Relaxed structures: P-62m Pd2Si(11-21) on P63/mmc Ru(10-11)

2 cells of Pd2Si(11-21) on 8 of Ru(10-11), with [11-2-6] along [10-1-2]; the film is strained by +2.2% and −3.6% in the plane and +1.6% along its normal. The learned potential PET-MAD placed the film on the substrate, for up to three pairs of terminations. DFT then relaxed up to 6 Å on each side of the interface, with the rest of the substrate held and the rest of the film rigid, and the same atoms of each slab alone.

The interface (60 Pd, 96 Ru and 30 Si atoms), relaxed in r2SCAN+rVV10:
186
Lattice="0 9.7305 0 -10.7966 0 0 0 0 35.84" pbc="T T F"
Ru -8.099 4.692 6.548
Ru -5.4 4.692 6.548
Ru -2.7 4.692 6.548
Ru -0.001 4.692 6.548
Ru -9.448 9.557 6.548
Ru -6.749 9.557 6.548
Ru -4.05 9.557 6.548
Ru -1.351 9.557 6.548
Ru -9.447 2.472 6.832
Ru -6.748 2.472 6.832
Ru -4.049 2.472 6.832
Ru -1.35 2.472 6.832
Ru -8.098 7.337 6.832
Ru -5.398 7.337 6.832
Ru -2.699 7.337 6.832
Ru 0 7.337 6.832
Ru -8.1 0.918 8.504
Ru -5.4 0.918 8.504
Ru -2.701 0.918 8.504
Ru -0.002 0.918 8.504
Ru -9.449 5.783 8.504
Ru -6.75 5.783 8.504
Ru -4.051 5.783 8.504
Ru -1.352 5.783 8.504
Ru -8.098 3.544 8.808
Ru -5.399 3.544 8.808
Ru -2.7 3.544 8.808
Ru 0 3.544 8.808
Ru -9.447 8.409 8.808
Ru -6.748 8.409 8.808
Ru -4.049 8.409 8.808
Ru -1.35 8.409 8.808
Ru -9.448 2.057 10.557
Ru -6.749 2.057 10.557
Ru -4.049 2.057 10.557
Ru -1.35 2.057 10.557
Ru -8.098 6.922 10.557
Ru -5.399 6.922 10.557
Ru -2.7 6.922 10.557
Ru -0.001 6.922 10.557
Ru -9.448 4.677 10.894
Ru -6.748 4.677 10.894
Ru -4.049 4.677 10.894
Ru -1.35 4.677 10.894
Ru -8.098 9.542 10.894
Ru -5.399 9.542 10.894
Ru -2.7 9.542 10.894
Ru 0 9.542 10.894
Ru -10.795 3.192 12.583
Ru -8.097 3.191 12.586
Ru -5.4 3.191 12.586
Ru -2.702 3.192 12.583
Ru -6.748 8.044 12.593
Ru -1.35 8.049 12.589
Ru -9.444 8.054 12.599
Ru -4.053 8.054 12.599
Ru -9.446 0.946 12.927
Ru -6.748 0.934 12.923
Ru -4.051 0.946 12.927
Ru -1.35 0.945 12.912
Ru -10.795 5.815 12.932
Ru -8.093 5.818 12.941
Ru -5.404 5.818 12.941
Ru -2.702 5.815 12.932
Ru -1.35 4.331 14.617
Ru -9.439 4.358 14.637
Ru -4.058 4.358 14.637
Ru -8.102 9.203 14.644
Ru -5.394 9.203 14.645
Ru -2.676 9.209 14.616
Ru -0.024 9.209 14.616
Ru -6.748 4.37 14.694
Ru -8.087 2.104 14.975
Ru -5.41 2.103 14.975
Ru -2.687 2.082 14.991
Ru -0.013 2.082 14.991
Ru -6.748 6.949 15.041
Ru -1.35 6.937 15.016
Ru -9.457 6.963 15.04
Ru -4.04 6.963 15.04
Ru -9.461 0.525 16.605
Ru -4.035 0.525 16.606
Ru -6.748 0.517 16.66
Ru -1.35 0.6 16.747
Ru -8.108 5.433 16.719
Ru -5.389 5.433 16.719
Ru -2.688 5.379 16.679
Ru -0.013 5.379 16.679
Ru -9.463 3.15 16.893
Ru -4.034 3.15 16.893
Ru -1.35 3.2 16.94
Ru -6.748 3.129 17.037
Ru -8.103 8.09 16.993
Ru -5.393 8.09 16.994
Ru -2.656 8.087 16.997
Ru -0.043 8.086 16.998
Si -8.306 1.595 18.445
Si -5.191 1.594 18.445
Si -10.265 6.531 18.701
Si -3.234 6.534 18.7
Si -6.748 4.974 18.763
Pd -10.716 2.144 19.106
Pd -2.781 2.144 19.105
Pd -4.298 4.458 19.149
Pd -9.635 9.295 19.134
Pd -3.862 9.294 19.135
Pd -9.197 4.457 19.151
Pd -1.35 4.782 19.205
Si -1.35 0.226 19.265
Pd -6.748 9.511 19.303
Pd -8.076 6.948 19.381
Pd -5.422 6.948 19.384
Pd -1.35 7.635 19.666
Pd -6.748 2.788 19.8
Si -10.387 3.633 21.069
Si -3.109 3.634 21.067
Si -8.504 8.531 21.16
Si -4.993 8.529 21.163
Pd -8.922 1.643 21.266
Pd -4.572 1.645 21.268
Pd -10.039 6.513 21.297
Pd -3.456 6.513 21.297
Pd -1.351 1.983 21.638
Pd -10.75 9.268 21.622
Pd -2.746 9.268 21.625
Pd -8.173 4.416 21.673
Pd -5.324 4.418 21.67
Pd -6.752 6.87 21.853
Pd -1.35 4.828 22.115
Pd -6.748 0.031 22.152
Si -6.748 2.526 22.223
Si -1.35 7.359 22.198
Si -10.373 1.094 23.403
Si -3.121 1.094 23.407
Si -8.535 5.928 23.466
Si -4.959 5.93 23.459
Pd -10.01 3.809 23.683
Pd -3.486 3.807 23.683
Pd -8.911 8.693 23.68
Pd -4.585 8.695 23.681
Pd -8.169 1.707 24.047
Pd -5.331 1.703 24.047
Pd -10.729 6.568 24.047
Pd -2.771 6.572 24.047
Pd -6.742 4.203 24.113
Pd -1.344 9.068 24.113
Pd -1.346 2.15 24.591
Si -1.351 4.659 24.589
Pd -6.744 7.015 24.591
Si -6.749 9.524 24.589
Si -8.526 3.334 25.787
Si -4.966 3.328 25.786
Si -10.364 8.193 25.786
Si -3.128 8.2 25.787
Pd -9.941 1.243 26.164
Pd -3.551 1.241 26.163
Pd -8.949 6.106 26.163
Pd -4.543 6.109 26.164
Pd -10.722 3.969 26.401
Pd -2.772 3.967 26.4
Pd -8.171 8.833 26.4
Pd -5.324 8.834 26.401
Pd -6.752 1.597 26.506
Pd -1.353 6.463 26.506
Pd -6.745 4.461 26.874
Pd -1.346 9.327 26.874
Si -1.349 2.047 27.114
Si -6.747 6.912 27.114
Si -8.543 0.511 28.335
Si -4.947 0.508 28.338
Pd -8.859 3.224 28.314
Pd -4.633 3.221 28.311
Si -10.346 5.373 28.338
Si -3.145 5.376 28.335
Pd -10.031 8.086 28.311
Pd -3.461 8.09 28.314
Pd -1.35 3.74 28.815
Pd -6.748 8.605 28.815
Pd -10.737 1.112 28.897
Pd -2.756 1.112 28.9
Pd -8.154 5.977 28.9
Pd -5.338 5.977 28.897
Pd -6.747 1.673 29.329
Si -6.745 4.047 29.28
Pd -1.348 6.538 29.329
Si -1.346 8.912 29.28

The strained slab of P-62m Pd2Si(11-21) alone (60 Pd and 30 Si atoms), relaxed in r2SCAN+rVV10:
90
Lattice="0 9.7305 0 -10.7966 0 0 0 0 24" pbc="T T F"
Si -8.584 1.217 6.805
Pd -8.944 3.992 6.8
Pd -4.45 4.082 6.82
Si -3.185 6.082 6.804
Pd -9.849 8.947 6.821
Pd -3.546 8.857 6.8
Si -4.908 1.072 6.874
Si -10.306 5.938 6.874
Pd -10.774 1.926 7.138
Pd -2.757 1.889 7.145
Pd -1.393 4.437 7.08
Pd -8.155 6.754 7.146
Pd -5.375 6.791 7.137
Pd -6.791 9.302 7.08
Si -6.725 4.864 7.35
Si -1.327 -0.001 7.35
Pd -6.713 2.414 7.603
Pd -1.314 7.279 7.603
Si -10.407 3.734 8.763
Si -3.088 3.708 8.788
Si -8.486 8.573 8.789
Si -5.008 8.599 8.764
Pd -8.978 1.777 9.267
Pd -4.518 1.758 9.281
Pd -9.916 6.623 9.281
Pd -3.579 6.642 9.267
Pd -8.154 4.459 9.436
Pd -5.336 4.453 9.436
Pd -10.734 9.318 9.436
Pd -2.756 9.324 9.436
Pd -1.339 2.075 9.647
Pd -6.737 6.941 9.647
Pd -6.75 0.066 9.921
Pd -1.352 4.931 9.921
Si -6.749 2.551 10.082
Si -1.351 7.416 10.082
Si -10.364 1.074 11.299
Si -3.125 1.067 11.31
Si -8.523 5.932 11.31
Si -4.965 5.939 11.299
Pd -10.014 3.811 11.463
Pd -3.48 3.81 11.464
Pd -8.878 8.676 11.464
Pd -4.615 8.676 11.463
Pd -8.168 1.709 11.9
Pd -5.329 1.706 11.899
Pd -10.727 6.571 11.899
Pd -2.77 6.574 11.9
Pd -6.741 4.205 11.965
Pd -1.343 9.07 11.965
Pd -1.344 2.152 12.444
Si -1.349 4.661 12.441
Pd -6.743 7.017 12.444
Si -6.747 9.526 12.441
Si -8.524 3.337 13.639
Si -4.964 3.33 13.638
Si -10.363 8.195 13.638
Si -3.126 8.202 13.639
Pd -9.939 1.246 14.016
Pd -3.549 1.243 14.015
Pd -8.947 6.108 14.015
Pd -4.541 6.111 14.016
Pd -10.721 3.971 14.253
Pd -2.771 3.97 14.252
Pd -8.169 8.835 14.252
Pd -5.322 8.836 14.253
Pd -6.75 1.599 14.358
Pd -1.352 6.465 14.358
Pd -6.743 4.464 14.726
Pd -1.345 9.329 14.726
Si -1.347 2.049 14.966
Si -6.745 6.914 14.966
Si -8.542 0.513 16.188
Si -4.946 0.51 16.19
Pd -8.857 3.226 16.166
Pd -4.631 3.223 16.163
Si -10.344 5.376 16.19
Si -3.144 5.378 16.188
Pd -10.029 8.088 16.163
Pd -3.459 8.092 16.166
Pd -10.735 1.114 16.749
Pd -1.348 3.742 16.668
Pd -5.337 5.979 16.749
Pd -6.747 8.607 16.668
Pd -2.754 1.114 16.752
Pd -8.153 5.979 16.752
Si -6.743 4.049 17.132
Si -1.345 8.914 17.132
Pd -6.745 1.675 17.181
Pd -1.347 6.541 17.181
